Relaxed crystal structures

Cs3LiSn4 (Cmc21), relaxed in r2SCAN:
{"group": "Cmc2_1", "cell": {"a": 12.488, "b": 13.796, "c": 8.524}, "sites": [["Li", "4a", 0, -0.0204, 0], ["Cs", "8b", 0.2916, 0.3355, 0.2709], ["Cs", "4a", 0, 0.5518, 0.2439], ["Sn", "8b", 0.1214, 0.1038, 0.2306], ["Sn", "4a", 0, 0.2653, 0.0949], ["Sn", "4a", 0, 0.2386, 0.4341]]}

CsSn (I-4), relaxed in r2SCAN:
{"group": "I-4", "cell": {"a": 10.43, "c": 7.799}, "sites": [["Cs", "8g", 0.2692, 0.0947, 0.5834], ["Sn", "8g", 0.1397, 0.0371, 0.1278]]}
